Relaxed surfaces of Zr2NiRuSi2 (Pmc21)

Miller indices refer to the conventional cell with roughly a = 3.9 Å, b = 7.3 Å, c = 6.5 Å. A slab's termination, or an adsorbate's site, needn't be the most stable one. Unless it was free, the lattice is the bulk crystal's, which may come from another functional.

A (011) slab (6 Ni, 6 Ru, 12 Si and 12 Zr atoms), relaxed in r2SCAN with the first 12 atoms held:
36
Lattice="3.8893 0 0 0 9.8072 0 0 0 28.011" pbc="T T F"
Si 1.945 5.904 12.374
Zr 0 7.898 12.409
Zr 1.945 3.129 12.553
Ni 0 1.071 12.936
Si 1.945 9.596 13.459
Ni 0 5.243 13.591
Ru 1.945 7.23 14.382
Si 0 2.953 14.534
Ru 1.945 1.639 14.998
Zr 0 9.412 15.445
Zr 1.945 4.636 15.594
Si 0 6.625 15.637
Si 1.945 1.214 7.637
Zr 0 3.496 7.715
Zr 1.945 8.286 7.683
Ni 0 6.553 8.279
Si 1.945 5.341 8.481
Ni 0 0.871 8.826
Ru 1.945 2.893 9.365
Si 0 8.435 9.645
Ru 1.945 7.13 10.153
Zr 0 5.04 10.584
Zr 1.945 0.28 10.718
Si 0 2.263 10.801
Si 1.945 0.47 17.282
Zr 0 2.474 17.255
Zr 1.945 7.481 17.429
Ni 0 5.459 17.818
Si 1.945 4.13 18.282
Ni 0 9.617 18.45
Ru 1.945 1.808 19.353
Si 0 7.322 19.531
Ru 1.945 5.992 19.747
Zr 0 4.001 20.176
Zr 1.945 9.035 20.398
Si 0 1.139 20.455

A (102) slab (10 Ni, 10 Ru, 20 Si and 20 Zr atoms), relaxed in r2SCAN with the first 20 atoms held:
60
Lattice="7.3057 0 0 0 10.1644 0 0 0 26.5413" pbc="T T F"
Zr 0.449 0.059 11.317
Zr 6.856 5.141 11.317
Si 6.293 2.42 11.531
Si 1.013 7.502 11.531
Si 2.653 4.14 12.507
Si 4.653 9.222 12.507
Zr 3.2 1.421 12.719
Zr 4.106 6.503 12.719
Ni 4.988 3.609 13.139
Ni 2.317 8.691 13.139
Ru 5.941 0.888 13.352
Ru 1.365 5.97 13.352
Zr 0.449 3.035 13.82
Zr 6.856 8.117 13.82
Si 1.013 0.314 14.034
Si 6.293 5.397 14.034
Si 4.653 2.034 15.011
Si 2.653 7.116 15.011
Zr 3.2 4.397 15.222
Zr 4.106 9.479 15.222
Si 4.593 3.21 7.515
Si 2.712 8.292 7.515
Zr 4.048 0.581 7.817
Zr 3.257 5.663 7.817
Ni 2.416 2.78 8.342
Ni 4.89 7.862 8.342
Ru 5.908 5.03 8.42
Ru 1.398 10.112 8.42
Zr 6.934 2.204 8.807
Zr 0.372 7.286 8.807
Si 1.012 4.577 8.945
Si 6.293 9.659 8.945
Si 2.624 1.195 10.04
Si 4.681 6.277 10.04
Zr 4.136 3.574 10.243
Zr 3.169 8.656 10.243
Ni 4.988 0.647 10.62
Ni 2.317 5.73 10.62
Ru 1.326 3.033 10.841
Ru 5.98 8.115 10.841
Ni 2.345 1.488 15.498
Ni 4.961 6.57 15.498
Ru 5.898 3.931 16.02
Ru 1.407 9.013 16.02
Zr 6.794 0.851 16.234
Zr 0.512 5.933 16.234
Si 1.057 3.149 16.449
Si 6.249 8.231 16.449
Zr 4.058 1.906 17.756
Zr 3.248 6.988 17.756
Si 4.409 4.553 17.9
Si 2.897 9.635 17.9
Ru 1.362 1.291 18.013
Ni 2.172 4.299 18.012
Ru 5.944 6.373 18.013
Ni 5.133 9.382 18.012
Zr 6.833 3.549 18.634
Zr 0.473 8.631 18.634
Si 6.406 0.881 18.987
Si 0.9 5.963 18.987

A (121) slab (10 Ni, 10 Ru, 20 Si and 20 Zr atoms), relaxed in r2SCAN with the first 18 atoms held:
60
Lattice="7.6115 0 0 -3.6368 9.9036 0 0 0 26.1769" pbc="T T F"
Si 0.434 4.838 11.115
Si -2.378 7.441 11.232
Ru -1.017 2.942 11.278
Ni 3.955 3.177 12.432
Si 1.737 8.527 12.475
Si 2.561 1.247 12.609
Zr -0.079 0.363 12.74
Zr -1.728 5.25 12.817
Ni 1.143 6.276 13.003
Ru 3.783 7.446 13.134
Zr 1.084 3.453 13.438
Zr -0.903 8.475 13.367
Si 6.058 2.581 13.581
Ru 4.608 0.685 13.744
Si 3.246 5.184 13.698
Ni 1.968 0.92 14.899
Si -0.251 6.27 14.941
Si -3.063 8.893 15.076
Si 1.712 3.116 7.664
Si -1.129 5.837 7.787
Ni 0.268 7.665 7.882
Zr 3.851 4.795 7.954
Zr 2.182 9.799 7.955
Ni 1.193 0.988 8.242
Ru 3.827 2.079 8.27
Zr -0.924 3.076 8.537
Zr -2.644 7.993 8.536
Si 2.435 7.136 8.58
Si -0.468 9.711 8.612
Ru 0.987 5.156 8.699
Si -0.268 0.841 10.004
Ni -1.645 5.431 10.046
Si 4.535 3.54 10.204
Zr 0.253 7.515 10.342
Zr 1.905 2.63 10.368
Ni 3.123 8.537 10.566
Ru -1.803 9.68 10.655
Zr 4.704 0.824 10.866
Zr 3.048 5.727 10.943
Zr 1.925 8 15.219
Zr 3.919 2.998 15.318
Ni -0.84 4.037 15.483
Ru 1.803 5.203 15.658
Zr 6.726 1.213 15.879
Zr 4.71 6.173 15.883
Si 4.048 0.286 15.995
Si 1.292 2.941 16.142
Ru -1.024 8.317 16.249
Si 5.448 3.939 17.489
Ni 3.989 8.588 17.45
Zr -0.098 5.813 17.603
Si 2.546 6.694 17.611
Zr 1.923 0.792 17.729
Ni 4.788 1.696 17.807
Ru -0.163 2.765 17.974
Zr 2.821 4.005 18.142
Zr 1.047 8.927 18.316
Ru 4.756 6.072 18.455
Si 6.813 0.611 18.601
Si -1.588 8.091 18.597

A (001) slab (4 Ni, 4 Ru, 8 Si and 8 Zr atoms), relaxed in r2SCAN with the first 9 atoms held:
24
Lattice="3.8893 0 0 0 7.3057 0 0 0 27.2579" pbc="T T F"
Si 0 4.653 11.303
Si 1.945 1.013 11.662
Ni 0 2.317 12.128
Zr 0 6.856 13.019
Zr 1.945 4.106 13.215
Ru 1.945 1.365 14.043
Si 0 2.653 14.574
Si 1.945 6.293 14.934
Ni 0 4.988 15.399
Si 0 2.869 7.831
Ru 1.945 1.467 7.894
Si 1.945 6.176 8.442
Ni 0 5.013 9.044
Zr 0 0.455 9.65
Zr 1.945 3.233 9.775
Ru 1.945 5.945 10.858
Zr 0 0.488 16.239
Zr 1.945 3.233 16.425
Ru 1.945 5.968 17.501
Si 0 4.56 17.835
Si 1.945 1.118 18.257
Ni 0 2.307 18.475
Zr 0 6.795 19.29
Zr 1.945 3.715 19.541
